Relaxed surfaces of Ir2Ni29O32 (R-3m)

Miller indices refer to the conventional cell with roughly a = 5.9 Å, c = 58.0 Å. A slab's termination, or an adsorbate's site, needn't be the most stable one. Unless it was free, the lattice is the bulk crystal's, which may come from another functional.

A (01-18) slab with NH3 added as an adsorbate (3 H, 4 Ir, 1 N, 58 Ni and 64 O atoms, net moment 2 μB), relaxed in r2SCAN+U with the first 31 atoms held:
130
Lattice="5.9321 0 0 0.0007 23.7611 0 0 0 20.7592" pbc="T T F"
Ir 5.903 11.959 5.797
O 1.448 1.45 5.932
O 4.41 1.45 5.932
Ni 2.93 2.937 5.932
Ir 5.895 5.888 5.904
O 1.352 10.56 5.933
O 4.527 10.551 5.941
O 1.448 19.31 5.949
O 4.414 19.31 5.949
O 1.448 22.26 5.941
O 4.414 22.261 5.941
Ni 5.899 23.737 5.95
Ni 5.897 2.924 5.976
O 1.474 4.375 5.985
O 4.382 4.377 5.985
Ni 2.931 6.055 5.983
O 1.344 7.336 5.981
O 4.514 7.336 5.981
Ni 5.899 8.895 5.965
Ni 2.941 11.814 5.973
O 1.469 13.436 5.961
O 4.409 13.436 5.971
Ni 2.937 14.906 5.97
Ni 5.904 14.917 5.987
O 1.451 16.364 5.957
O 4.414 16.363 5.956
Ni 2.935 17.842 5.975
Ni 5.901 17.844 5.974
Ni 2.934 20.788 5.964
Ni 5.9 20.788 5.966
Ni 2.933 23.741 5.959
O 5.887 5.9 7.869
Ni 1.422 1.454 8
Ni 4.417 1.454 8.002
O 2.92 2.924 8.015
O 5.885 2.941 8.04
O 2.921 5.936 8.03
Ni 1.448 7.451 8.025
Ni 4.394 7.451 8.023
O 5.888 8.93 8.023
Ni 1.443 10.396 7.983
Ni 4.397 10.396 7.991
O 2.918 11.904 8.019
Ni 1.443 13.382 8.041
Ni 4.4 13.386 8.042
O 2.921 14.876 8.027
O 5.888 14.878 8.036
Ni 1.441 16.352 8.033
Ni 4.405 16.352 8.032
O 2.921 17.833 8.032
O 5.887 17.832 8.031
Ni 1.439 19.307 8.022
Ni 4.405 19.307 8.022
O 2.921 20.785 8.026
O 5.887 20.785 8.025
Ni 1.44 22.26 8.013
Ni 4.403 22.26 8.013
O 2.92 23.742 8.024
O 5.886 23.734 8.021
Ni 1.432 4.468 8.055
Ni 4.413 4.466 8.055
O 2.925 8.949 8.124
O 5.879 11.918 8.13
O 1.417 1.424 10.125
O 4.419 1.426 10.128
Ir 2.916 2.917 10.13
Ni 5.883 3.017 10.131
O 1.508 4.364 10.125
O 4.327 4.363 10.127
Ni 2.915 5.951 10.123
O 1.504 7.505 10.118
O 4.324 7.509 10.128
Ni 5.876 8.87 10.135
O 1.419 10.451 10.15
Ni 2.922 11.919 10.149
O 1.437 13.403 10.128
O 4.399 13.403 10.135
Ni 2.917 14.873 10.137
Ni 5.884 14.871 10.138
O 1.436 16.355 10.123
O 4.401 16.354 10.122
Ni 2.918 17.827 10.132
Ni 5.884 17.827 10.131
O 1.436 19.306 10.118
O 4.402 19.306 10.118
Ni 2.918 20.777 10.126
Ni 5.884 20.776 10.127
O 1.433 22.253 10.115
O 4.405 22.253 10.115
Ni 2.918 23.712 10.13
Ni 5.884 23.71 10.127
Ir 2.913 8.959 10.169
O 4.415 10.451 10.177
Ni 5.877 11.92 10.168
Ni 1.404 1.466 12.195
Ni 4.415 1.465 12.199
O 2.911 2.933 12.192
O 5.878 2.948 12.186
Ni 1.362 4.529 12.159
Ni 4.456 4.529 12.16
O 2.912 5.924 12.169
Ni 4.454 7.348 12.153
Ni 1.371 7.361 12.159
O 5.896 8.891 12.193
Ni 1.405 10.411 12.198
O 2.886 11.934 12.217
O 5.895 11.942 12.236
Ni 1.425 13.392 12.187
Ni 4.382 13.387 12.185
O 2.911 14.885 12.209
O 5.87 14.883 12.21
Ni 1.421 16.35 12.181
Ni 4.388 16.35 12.181
O 2.908 17.834 12.202
O 5.875 17.834 12.202
Ni 1.422 19.305 12.177
Ni 4.389 19.305 12.177
O 2.909 20.784 12.197
O 5.875 20.784 12.199
Ni 1.426 22.26 12.18
Ni 4.387 22.26 12.179
O 2.91 23.74 12.201
O 5.877 23.731 12.199
O 2.883 8.906 12.268
Ni 4.405 10.404 12.335
O 5.875 5.929 12.48
N 4.464 10.347 14.406
H 4.975 9.513 14.671
H 3.54 10.299 14.82
H 4.944 11.154 14.784

A (01-18) slab with NH3 added as an adsorbate (3 H, 4 Ir, 1 N, 58 Ni and 64 O atoms, net moment 2 μB), relaxed in r2SCAN+U with the first 32 atoms held:
130
Lattice="5.9321 0 0 0.0007 23.7611 0 0 0 20.7592" pbc="T T F"
O 5.877 5.937 5.797
O 2.911 8.936 5.996
Ni 4.411 10.406 6.048
O 5.876 11.909 6.034
Ni 1.403 1.471 6.083
Ni 4.414 1.47 6.08
O 2.912 2.938 6.11
O 5.877 2.956 6.084
Ni 1.363 4.537 6.105
Ni 4.454 4.539 6.104
O 2.91 5.932 6.093
Ni 1.367 7.369 6.095
Ni 4.451 7.366 6.094
O 5.877 8.917 6.079
Ni 1.408 10.406 6.05
O 2.91 11.902 6.058
Ni 1.426 13.375 6.066
Ni 4.387 13.376 6.067
O 2.909 14.869 6.056
O 5.875 14.868 6.058
Ni 1.422 16.34 6.078
Ni 4.39 16.34 6.078
O 2.908 17.827 6.066
O 5.874 17.827 6.066
Ni 1.423 19.302 6.088
Ni 4.389 19.302 6.087
O 2.908 20.786 6.077
O 5.874 20.786 6.073
Ni 1.424 22.263 6.094
Ni 4.387 22.263 6.095
O 5.876 23.739 6.086
O 2.909 23.751 6.077
O 4.418 1.432 8.148
Ni 5.883 3.027 8.138
Ni 2.918 5.954 8.145
O 1.507 7.505 8.145
O 4.328 7.506 8.144
Ni 5.883 8.859 8.144
Ir 2.917 8.956 8.109
O 1.418 10.448 8.122
O 4.418 10.446 8.121
Ni 2.917 11.917 8.138
Ni 5.883 11.92 8.11
O 1.437 13.393 8.131
O 4.399 13.393 8.13
Ni 2.917 14.866 8.123
Ni 5.884 14.864 8.124
O 1.437 16.349 8.137
O 4.4 16.348 8.137
Ni 2.917 17.823 8.129
Ni 5.883 17.822 8.13
O 1.435 19.303 8.145
O 4.401 19.303 8.145
Ni 2.917 20.775 8.14
Ni 5.883 20.774 8.138
Ni 2.917 23.715 8.14
Ni 5.883 23.713 8.146
O 1.417 1.431 8.15
Ir 2.916 2.925 8.155
O 1.507 4.373 8.153
O 4.327 4.372 8.151
O 1.432 22.254 8.154
O 4.404 22.254 8.154
O 5.882 11.925 10.148
O 5.885 2.942 10.229
Ni 1.429 4.467 10.232
Ni 4.414 4.466 10.232
O 2.918 8.93 10.153
O 5.886 8.916 10.248
Ni 1.447 13.382 10.233
Ni 4.395 13.385 10.23
O 2.919 14.877 10.234
O 5.887 14.883 10.216
Ni 1.44 16.353 10.225
Ni 4.404 16.353 10.225
O 2.921 17.833 10.227
O 5.886 17.832 10.228
Ni 1.438 19.306 10.237
Ni 4.405 19.306 10.237
O 2.92 20.783 10.235
O 5.886 20.783 10.236
Ni 1.44 22.258 10.248
Ni 4.403 22.258 10.248
O 2.92 23.739 10.238
O 5.886 23.731 10.241
Ni 1.422 1.453 10.265
Ni 4.416 1.453 10.263
O 2.92 2.928 10.267
O 2.921 5.935 10.252
Ni 1.444 7.44 10.264
Ni 4.396 7.441 10.267
Ni 1.447 10.395 10.297
Ni 4.388 10.393 10.294
O 2.92 11.9 10.278
O 5.888 5.894 10.469
O 1.448 1.438 12.33
O 4.409 1.439 12.33
Ni 2.93 2.92 12.33
Ni 5.897 2.91 12.284
O 1.474 4.355 12.304
O 4.38 4.357 12.304
Ni 2.931 6.043 12.293
O 1.346 7.323 12.324
O 4.513 7.325 12.326
Ni 5.904 8.89 12.303
O 1.315 10.537 12.33
O 4.556 10.532 12.32
O 1.436 13.465 12.308
O 4.429 13.465 12.298
Ni 2.934 14.913 12.286
Ni 5.902 14.935 12.263
O 1.453 16.377 12.307
O 4.408 16.376 12.308
Ni 2.934 17.848 12.281
Ni 5.9 17.849 12.282
O 1.447 19.314 12.313
O 4.414 19.313 12.313
Ni 2.933 20.785 12.293
Ni 5.899 20.785 12.292
O 1.447 22.256 12.32
O 4.413 22.256 12.32
Ni 2.933 23.73 12.297
Ni 5.899 23.728 12.304
Ir 5.895 5.876 12.438
Ni 2.933 11.823 12.398
Ir 5.898 11.964 12.458
N 2.939 11.725 14.442
H 3.146 10.754 14.644
H 2.028 11.952 14.825
H 3.646 12.306 14.877

A (01-18) slab with NH3 added as an adsorbate (3 H, 4 Ir, 1 N, 58 Ni and 64 O atoms, net moment 2 μB), relaxed in r2SCAN+U with the first 31 atoms held:
130
Lattice="5.9321 0 0 0.0007 23.7611 0 0 0 20.7592" pbc="T T F"
Ir 5.903 11.959 5.797
O 1.448 1.45 5.932
O 4.41 1.45 5.932
Ni 2.93 2.937 5.932
Ir 5.895 5.888 5.904
O 1.352 10.56 5.933
O 4.527 10.551 5.941
O 1.448 19.31 5.949
O 4.414 19.31 5.949
O 1.448 22.26 5.941
O 4.414 22.261 5.941
Ni 5.899 23.737 5.95
Ni 5.897 2.924 5.976
O 1.474 4.375 5.985
O 4.382 4.377 5.985
Ni 2.931 6.055 5.983
O 1.344 7.336 5.981
O 4.514 7.336 5.981
Ni 5.899 8.895 5.965
Ni 2.941 11.814 5.973
O 1.469 13.436 5.961
O 4.409 13.436 5.971
Ni 2.937 14.906 5.97
Ni 5.904 14.917 5.987
O 1.451 16.364 5.957
O 4.414 16.363 5.956
Ni 2.935 17.842 5.975
Ni 5.901 17.844 5.974
Ni 2.934 20.788 5.964
Ni 5.9 20.788 5.966
Ni 2.933 23.741 5.959
O 5.888 5.902 7.868
Ni 1.423 1.455 8.004
Ni 4.417 1.455 8.012
O 2.923 2.923 8.015
O 5.883 2.941 8.041
O 2.921 5.94 8.03
Ni 1.447 7.448 8.023
Ni 4.394 7.448 8.022
O 5.887 8.931 8.021
Ni 1.442 10.397 7.98
Ni 4.395 10.395 7.98
O 2.919 11.904 8.017
Ni 1.444 13.384 8.039
Ni 4.401 13.387 8.042
O 2.921 14.873 8.028
O 5.889 14.875 8.037
Ni 1.441 16.352 8.033
Ni 4.406 16.351 8.032
O 2.922 17.83 8.032
O 5.888 17.83 8.031
Ni 1.44 19.308 8.021
Ni 4.406 19.308 8.021
O 2.921 20.785 8.025
O 5.887 20.784 8.024
Ni 1.44 22.264 8.015
Ni 4.404 22.263 8.015
O 2.923 23.745 8.027
O 5.885 23.737 8.025
Ni 1.432 4.465 8.055
Ni 4.412 4.464 8.057
O 2.919 8.945 8.119
O 5.881 11.919 8.128
O 1.419 1.428 10.127
Ir 2.915 2.923 10.137
Ni 5.878 3.017 10.138
O 1.506 4.375 10.113
O 4.325 4.371 10.128
Ni 2.915 5.959 10.123
O 1.507 7.518 10.127
O 4.329 7.518 10.128
Ni 5.884 8.87 10.129
O 1.42 10.457 10.149
Ni 2.918 11.925 10.142
O 1.438 13.399 10.136
O 4.4 13.399 10.137
Ni 2.918 14.871 10.14
Ni 5.885 14.869 10.14
O 1.436 16.349 10.123
O 4.402 16.349 10.123
Ni 2.918 17.824 10.131
Ni 5.884 17.824 10.13
O 1.437 19.301 10.115
O 4.402 19.301 10.114
Ni 2.917 20.775 10.123
Ni 5.885 20.774 10.124
O 1.432 22.253 10.108
O 4.405 22.252 10.116
Ni 2.924 23.718 10.14
Ni 5.878 23.716 10.138
O 4.421 1.43 10.164
Ir 2.918 8.967 10.161
O 4.418 10.455 10.153
Ni 5.884 11.926 10.16
Ni 4.469 4.558 12.145
Ni 1.396 1.472 12.177
O 2.894 2.965 12.191
O 5.905 2.993 12.186
Ni 1.373 4.542 12.151
O 2.917 5.951 12.168
Ni 1.371 7.376 12.166
Ni 4.454 7.376 12.168
O 5.878 8.931 12.192
Ni 1.409 10.415 12.217
Ni 4.411 10.415 12.22
O 2.91 11.912 12.216
O 5.877 11.918 12.233
Ni 1.426 13.383 12.196
Ni 4.387 13.383 12.197
O 2.909 14.873 12.21
O 5.875 14.872 12.21
Ni 1.423 16.343 12.182
Ni 4.389 16.343 12.182
O 2.908 17.824 12.201
O 5.875 17.824 12.201
Ni 1.423 19.298 12.173
Ni 4.389 19.299 12.174
O 2.911 20.772 12.194
O 5.872 20.773 12.197
Ni 1.425 22.254 12.174
Ni 4.384 22.258 12.17
O 2.886 23.719 12.21
O 5.893 23.708 12.208
Ni 4.414 1.484 12.321
O 2.911 8.946 12.269
O 5.882 5.956 12.479
N 4.396 1.49 14.408
H 3.451 1.351 14.748
H 4.965 0.733 14.772
H 4.744 2.361 14.794

A (01-18) slab with NH3 added as an adsorbate (3 H, 4 Ir, 1 N, 58 Ni and 64 O atoms, net moment 2 μB), relaxed in r2SCAN+U with the first 32 atoms held:
130
Lattice="5.9321 0 0 0.0007 23.7611 0 0 0 20.7592" pbc="T T F"
O 5.877 5.937 5.797
O 2.911 8.936 5.996
Ni 4.411 10.406 6.048
O 5.876 11.909 6.034
Ni 1.403 1.471 6.083
Ni 4.414 1.47 6.08
O 2.912 2.938 6.11
O 5.877 2.956 6.084
Ni 1.363 4.537 6.105
Ni 4.454 4.539 6.104
O 2.91 5.932 6.093
Ni 1.367 7.369 6.095
Ni 4.451 7.366 6.094
O 5.877 8.917 6.079
Ni 1.408 10.406 6.05
O 2.91 11.902 6.058
Ni 1.426 13.375 6.066
Ni 4.387 13.376 6.067
O 2.909 14.869 6.056
O 5.875 14.868 6.058
Ni 1.422 16.34 6.078
Ni 4.39 16.34 6.078
O 2.908 17.827 6.066
O 5.874 17.827 6.066
Ni 1.423 19.302 6.088
Ni 4.389 19.302 6.087
O 2.908 20.786 6.077
O 5.874 20.786 6.073
Ni 1.424 22.263 6.094
Ni 4.387 22.263 6.095
O 5.876 23.739 6.086
O 2.909 23.751 6.077
O 1.424 1.434 8.15
O 4.425 1.436 8.149
Ni 5.891 3.032 8.138
O 1.517 4.377 8.148
O 4.329 4.377 8.142
Ni 2.924 5.95 8.143
O 1.498 7.506 8.135
O 4.324 7.509 8.142
Ni 5.873 8.857 8.144
Ir 2.909 8.95 8.111
O 1.407 10.44 8.124
O 4.413 10.436 8.124
Ni 2.909 11.912 8.13
Ni 5.878 11.915 8.11
O 1.433 13.39 8.131
O 4.394 13.389 8.129
Ni 2.914 14.865 8.124
Ni 5.88 14.863 8.125
O 1.434 16.345 8.139
O 4.399 16.345 8.139
Ni 2.917 17.823 8.131
Ni 5.883 17.823 8.131
O 1.436 19.302 8.146
O 4.402 19.302 8.146
Ni 2.92 20.778 8.141
Ni 5.886 20.777 8.139
Ni 2.923 23.719 8.141
Ni 5.888 23.718 8.147
Ir 2.922 2.929 8.157
O 1.436 22.255 8.154
O 4.408 22.255 8.154
O 5.866 11.905 10.141
O 5.906 2.949 10.229
Ni 1.424 4.49 10.239
Ni 4.456 4.5 10.204
Ni 1.398 7.388 10.185
O 2.896 8.91 10.161
Ni 1.432 13.377 10.228
Ni 4.388 13.381 10.224
O 2.911 14.869 10.236
O 5.881 14.871 10.227
Ni 1.436 16.351 10.228
Ni 4.4 16.35 10.228
O 2.92 17.829 10.228
O 5.886 17.829 10.229
Ni 1.44 19.309 10.238
Ni 4.407 19.309 10.238
O 2.925 20.785 10.236
O 5.891 20.785 10.236
Ni 1.447 22.265 10.249
Ni 4.411 22.265 10.249
O 2.932 23.746 10.24
O 5.896 23.739 10.242
Ni 1.439 1.465 10.265
Ni 4.43 1.468 10.264
O 2.938 2.944 10.27
O 2.898 5.965 10.268
Ni 4.413 7.413 10.283
O 5.896 8.899 10.292
Ni 1.43 10.375 10.305
Ni 4.377 10.379 10.288
O 2.903 11.892 10.255
O 5.903 5.93 10.393
O 1.468 1.45 12.329
O 4.433 1.46 12.329
Ni 0.001 2.935 12.282
Ni 2.965 2.928 12.33
O 1.534 4.374 12.33
O 4.437 4.407 12.256
Ni 3.008 5.967 12.311
O 4.533 7.323 12.348
Ni 5.799 8.933 12.348
O 4.497 10.563 12.323
Ni 2.914 11.826 12.303
O 1.452 13.442 12.313
O 4.389 13.445 12.296
Ni 2.927 14.918 12.296
Ni 5.895 14.931 12.275
O 1.446 16.371 12.306
O 4.409 16.37 12.305
Ni 2.933 17.85 12.284
Ni 5.899 17.851 12.284
O 1.45 19.314 12.311
O 4.416 19.315 12.311
Ni 2.939 20.792 12.293
Ni 5.905 20.792 12.293
O 1.456 22.263 12.318
O 4.423 22.265 12.319
Ni 2.948 23.742 12.298
Ni 5.914 23.741 12.304
O 1.316 10.57 12.351
Ir 0.005 5.885 12.519
Ir 5.882 11.98 12.469
O 1.406 7.375 12.673
H 1.366 7.328 13.676
N 0.209 6.12 14.519
H 0.512 5.285 15.01
H 5.285 6.42 14.975

A (01-18) slab with NH3 added as an adsorbate (3 H, 4 Ir, 1 N, 58 Ni and 64 O atoms, net moment 2 μB), relaxed in r2SCAN+U with the first 32 atoms held:
130
Lattice="5.9321 0 0 0.0007 23.7611 0 0 0 20.7592" pbc="T T F"
O 5.877 5.937 5.797
O 2.911 8.936 5.996
Ni 4.411 10.406 6.048
O 5.876 11.909 6.034
Ni 1.403 1.471 6.083
Ni 4.414 1.47 6.08
O 2.912 2.938 6.11
O 5.877 2.956 6.084
Ni 1.363 4.537 6.105
Ni 4.454 4.539 6.104
O 2.91 5.932 6.093
Ni 1.367 7.369 6.095
Ni 4.451 7.366 6.094
O 5.877 8.917 6.079
Ni 1.408 10.406 6.05
O 2.91 11.902 6.058
Ni 1.426 13.375 6.066
Ni 4.387 13.376 6.067
O 2.909 14.869 6.056
O 5.875 14.868 6.058
Ni 1.422 16.34 6.078
Ni 4.39 16.34 6.078
O 2.908 17.827 6.066
O 5.874 17.827 6.066
Ni 1.423 19.302 6.088
Ni 4.389 19.302 6.087
O 2.908 20.786 6.077
O 5.874 20.786 6.073
Ni 1.424 22.263 6.094
Ni 4.387 22.263 6.095
O 5.876 23.739 6.086
O 2.909 23.751 6.077
O 4.418 1.432 8.149
Ni 5.883 3.032 8.139
O 1.508 4.374 8.15
O 4.325 4.373 8.148
Ni 2.917 5.954 8.145
O 1.506 7.507 8.145
O 4.328 7.508 8.143
Ni 5.883 8.853 8.144
Ir 2.917 8.954 8.111
O 1.418 10.448 8.123
O 4.418 10.447 8.12
Ni 2.917 11.916 8.127
Ni 5.883 11.917 8.109
O 1.437 13.394 8.13
O 4.4 13.394 8.129
Ni 2.918 14.866 8.123
Ni 5.884 14.864 8.124
O 1.436 16.347 8.139
O 4.401 16.347 8.139
Ni 2.918 17.823 8.13
Ni 5.884 17.822 8.131
O 1.436 19.301 8.146
O 4.402 19.301 8.146
Ni 2.918 20.776 8.14
Ni 5.884 20.775 8.139
Ni 2.918 23.717 8.14
Ni 5.883 23.716 8.146
O 1.417 1.43 8.151
Ir 2.916 2.927 8.156
O 1.433 22.253 8.154
O 4.405 22.253 8.154
O 5.88 11.916 10.144
O 5.885 2.942 10.228
Ni 1.414 4.485 10.232
Ni 4.429 4.484 10.23
O 2.919 5.94 10.25
O 2.919 8.93 10.156
Ni 1.443 13.382 10.227
Ni 4.4 13.385 10.223
O 2.92 14.873 10.237
O 5.888 14.876 10.227
Ni 1.441 16.351 10.228
Ni 4.405 16.351 10.228
O 2.921 17.829 10.229
O 5.887 17.829 10.229
Ni 1.439 19.306 10.238
Ni 4.406 19.306 10.238
O 2.921 20.782 10.236
O 5.887 20.782 10.236
Ni 1.44 22.26 10.248
Ni 4.403 22.26 10.248
O 2.92 23.74 10.239
O 5.886 23.733 10.241
Ni 1.423 1.459 10.264
Ni 4.415 1.459 10.262
O 2.919 2.933 10.269
Ni 1.428 7.424 10.266
Ni 4.414 7.424 10.267
O 5.887 8.926 10.259
Ni 1.445 10.388 10.291
Ni 4.392 10.386 10.29
O 2.917 11.902 10.254
O 5.885 5.905 10.443
O 1.448 1.441 12.333
O 4.411 1.442 12.332
Ni 2.933 2.928 12.325
Ni 5.899 2.918 12.275
O 1.475 4.358 12.323
O 4.381 4.366 12.316
Ni 2.938 6.053 12.274
O 4.516 7.341 12.347
Ni 5.9 8.905 12.3
O 1.348 10.571 12.345
O 4.529 10.563 12.333
Ni 2.942 11.826 12.296
O 1.466 13.446 12.313
O 4.409 13.445 12.298
Ni 2.937 14.915 12.294
Ni 5.904 14.929 12.274
O 1.451 16.37 12.309
O 4.414 16.369 12.308
Ni 2.935 17.846 12.283
Ni 5.901 17.848 12.283
O 1.449 19.311 12.313
O 4.414 19.311 12.313
Ni 2.934 20.786 12.292
Ni 5.9 20.786 12.291
O 1.448 22.256 12.321
O 4.414 22.256 12.321
Ni 2.933 23.734 12.296
Ni 5.899 23.731 12.302
O 1.351 7.342 12.351
Ir 5.901 5.89 12.486
Ir 5.904 11.973 12.47
N 0.026 6.128 14.555
H 0.8 6.767 14.745
H 5.107 6.589 14.874
H 0.16 5.292 15.117

A (01-18) slab with NH3 added as an adsorbate (3 H, 4 Ir, 1 N, 58 Ni and 64 O atoms, net moment 4 μB), relaxed in r2SCAN+U with the first 32 atoms held:
130
Lattice="5.9321 0 0 0.0007 23.7611 0 0 0 20.7592" pbc="T T F"
O 5.877 5.937 5.797
O 2.911 8.936 5.996
Ni 4.411 10.406 6.048
O 5.876 11.909 6.034
Ni 1.403 1.471 6.083
Ni 4.414 1.47 6.08
O 2.912 2.938 6.11
O 5.877 2.956 6.084
Ni 1.363 4.537 6.105
Ni 4.454 4.539 6.104
O 2.91 5.932 6.093
Ni 1.367 7.369 6.095
Ni 4.451 7.366 6.094
O 5.877 8.917 6.079
Ni 1.408 10.406 6.05
O 2.91 11.902 6.058
Ni 1.426 13.375 6.066
Ni 4.387 13.376 6.067
O 2.909 14.869 6.056
O 5.875 14.868 6.058
Ni 1.422 16.34 6.078
Ni 4.39 16.34 6.078
O 2.908 17.827 6.066
O 5.874 17.827 6.066
Ni 1.423 19.302 6.088
Ni 4.389 19.302 6.087
O 2.908 20.786 6.077
O 5.874 20.786 6.073
Ni 1.424 22.263 6.094
Ni 4.387 22.263 6.095
O 5.876 23.739 6.086
O 2.909 23.751 6.077
O 1.417 1.43 8.15
O 4.418 1.432 8.148
Ni 5.882 3.026 8.139
Ni 2.917 5.951 8.145
O 1.51 7.507 8.142
O 4.326 7.508 8.141
Ni 5.883 8.854 8.144
Ir 2.917 8.957 8.108
O 1.41 10.453 8.13
O 4.428 10.452 8.129
Ni 2.918 11.916 8.13
Ni 5.885 11.92 8.121
O 1.429 13.385 8.133
O 4.408 13.386 8.133
Ni 2.918 14.868 8.121
Ni 5.884 14.868 8.124
O 1.436 16.349 8.134
O 4.401 16.349 8.134
Ni 2.917 17.825 8.129
Ni 5.883 17.825 8.129
O 1.435 19.304 8.144
O 4.401 19.304 8.144
Ni 2.917 20.777 8.139
Ni 5.883 20.776 8.138
Ni 2.917 23.715 8.14
Ni 5.883 23.714 8.146
Ir 2.916 2.924 8.155
O 1.507 4.373 8.152
O 4.327 4.371 8.15
O 1.432 22.254 8.153
O 4.404 22.254 8.153
O 2.921 8.92 10.146
O 5.884 2.939 10.228
Ni 1.429 4.462 10.234
Ni 4.414 4.461 10.234
O 2.92 5.93 10.248
O 5.885 8.913 10.245
O 2.918 11.898 10.233
Ni 1.455 13.4 10.23
Ni 4.389 13.4 10.231
O 2.921 14.892 10.213
O 5.886 14.885 10.213
Ni 1.439 16.36 10.225
Ni 4.405 16.36 10.224
O 2.921 17.837 10.224
O 5.886 17.836 10.225
Ni 1.438 19.31 10.237
Ni 4.405 19.31 10.237
O 2.92 20.784 10.235
O 5.886 20.784 10.235
Ni 1.439 22.259 10.248
Ni 4.403 22.258 10.249
O 2.919 23.738 10.238
O 5.885 23.73 10.241
Ni 1.422 1.451 10.266
Ni 4.416 1.451 10.264
O 2.919 2.923 10.266
Ni 1.443 7.43 10.267
Ni 4.397 7.43 10.269
Ni 1.453 10.371 10.298
Ni 4.386 10.373 10.301
O 5.886 11.938 10.291
O 5.888 5.888 10.467
O 1.448 1.434 12.331
O 4.409 1.435 12.33
Ni 2.929 2.918 12.331
Ni 5.896 2.909 12.284
O 1.476 4.348 12.302
O 4.377 4.349 12.303
Ni 2.93 6.045 12.295
O 1.345 7.321 12.32
O 4.51 7.321 12.322
Ni 5.899 8.89 12.298
O 1.359 10.508 12.33
O 4.505 10.509 12.334
Ni 2.937 11.801 12.268
O 1.481 13.481 12.292
O 4.377 13.472 12.291
Ni 2.934 14.921 12.278
Ni 5.901 14.927 12.258
O 1.449 16.386 12.305
O 4.413 16.383 12.305
Ni 2.934 17.85 12.28
Ni 5.9 17.85 12.281
O 1.448 19.317 12.313
O 4.414 19.316 12.313
Ni 2.933 20.787 12.293
Ni 5.899 20.787 12.292
O 1.447 22.256 12.321
O 4.413 22.256 12.321
Ni 2.933 23.73 12.298
Ni 5.898 23.728 12.305
Ir 5.893 5.869 12.438
Ir 5.9 11.957 12.412
N 5.924 11.721 14.44
H 0.788 11.118 14.659
H 5.081 11.212 14.71
H 0.058 12.563 15.003

A (01-18) slab (4 Ir, 58 Ni and 64 O atoms, net moment 2 μB), relaxed in r2SCAN+U with the first 32 atoms held:
126
Lattice="5.9321 0 0 0.0007 23.7611 0 0 0 20.7592" pbc="T T F"
O 5.877 5.937 5.797
O 2.911 8.936 5.996
Ni 4.411 10.406 6.048
O 5.876 11.909 6.034
Ni 1.403 1.471 6.083
Ni 4.414 1.47 6.08
O 2.912 2.938 6.11
O 5.877 2.956 6.084
Ni 1.363 4.537 6.105
Ni 4.454 4.539 6.104
O 2.91 5.932 6.093
Ni 1.367 7.369 6.095
Ni 4.451 7.366 6.094
O 5.877 8.917 6.079
Ni 1.408 10.406 6.05
O 2.91 11.902 6.058
Ni 1.426 13.375 6.066
Ni 4.387 13.376 6.067
O 2.909 14.869 6.056
O 5.875 14.868 6.058
Ni 1.422 16.34 6.078
Ni 4.39 16.34 6.078
O 2.908 17.827 6.066
O 5.874 17.827 6.066
Ni 1.423 19.302 6.088
Ni 4.389 19.302 6.087
O 2.908 20.786 6.077
O 5.874 20.786 6.073
Ni 1.424 22.263 6.094
Ni 4.387 22.263 6.095
O 5.876 23.739 6.086
O 2.909 23.751 6.077
O 1.417 1.431 8.15
O 4.418 1.433 8.148
Ni 5.882 3.028 8.139
Ni 2.917 5.954 8.146
O 1.506 7.507 8.146
O 4.329 7.508 8.145
Ni 5.883 8.857 8.144
Ir 2.917 8.956 8.109
O 1.418 10.447 8.121
O 4.418 10.446 8.118
Ni 2.917 11.917 8.128
Ni 5.883 11.919 8.107
O 1.437 13.394 8.13
O 4.399 13.394 8.128
Ni 2.917 14.867 8.123
Ni 5.884 14.865 8.124
O 1.436 16.347 8.138
O 4.401 16.346 8.139
Ni 2.918 17.822 8.13
Ni 5.884 17.822 8.131
O 1.436 19.301 8.145
O 4.401 19.301 8.145
Ni 2.917 20.775 8.14
Ni 5.884 20.774 8.139
Ni 2.917 23.715 8.14
Ni 5.883 23.714 8.146
Ir 2.916 2.925 8.155
O 1.507 4.375 8.153
O 4.326 4.374 8.151
O 1.432 22.253 8.153
O 4.405 22.253 8.153
O 5.88 11.918 10.139
O 5.885 2.944 10.229
Ni 1.429 4.469 10.234
Ni 4.414 4.468 10.233
O 2.918 8.937 10.153
Ni 1.443 13.383 10.228
Ni 4.399 13.387 10.224
O 2.92 14.873 10.237
O 5.888 14.875 10.227
Ni 1.441 16.351 10.228
Ni 4.405 16.351 10.228
O 2.921 17.829 10.228
O 5.887 17.828 10.229
Ni 1.439 19.305 10.238
Ni 4.405 19.305 10.238
O 2.921 20.781 10.235
O 5.887 20.781 10.235
Ni 1.44 22.258 10.248
Ni 4.403 22.258 10.249
O 2.92 23.739 10.238
O 5.886 23.731 10.241
Ni 1.422 1.454 10.265
Ni 4.416 1.454 10.264
O 2.92 2.93 10.267
O 2.92 5.939 10.254
Ni 1.443 7.442 10.266
Ni 4.396 7.442 10.268
O 5.886 8.924 10.26
Ni 1.441 10.393 10.291
Ni 4.395 10.392 10.291
O 2.918 11.903 10.254
O 5.888 5.898 10.467
O 1.448 1.439 12.328
O 4.409 1.44 12.328
Ni 2.93 2.923 12.332
Ni 5.897 2.913 12.285
O 1.472 4.359 12.303
O 4.381 4.36 12.303
Ni 2.93 6.055 12.298
O 1.34 7.333 12.319
O 4.515 7.334 12.32
Ni 5.899 8.896 12.318
O 1.349 10.572 12.338
O 4.531 10.561 12.328
Ni 2.942 11.822 12.3
O 1.465 13.444 12.313
O 4.41 13.444 12.297
Ni 2.937 14.914 12.297
Ni 5.904 14.929 12.275
O 1.452 16.369 12.307
O 4.414 16.368 12.307
Ni 2.935 17.845 12.284
Ni 5.901 17.847 12.284
O 1.449 19.31 12.311
O 4.414 19.31 12.311
Ni 2.934 20.785 12.293
Ni 5.9 20.785 12.292
O 1.447 22.255 12.318
O 4.414 22.255 12.318
Ni 2.933 23.731 12.298
Ni 5.899 23.729 12.304
Ir 5.893 5.881 12.436
Ir 5.904 11.972 12.468
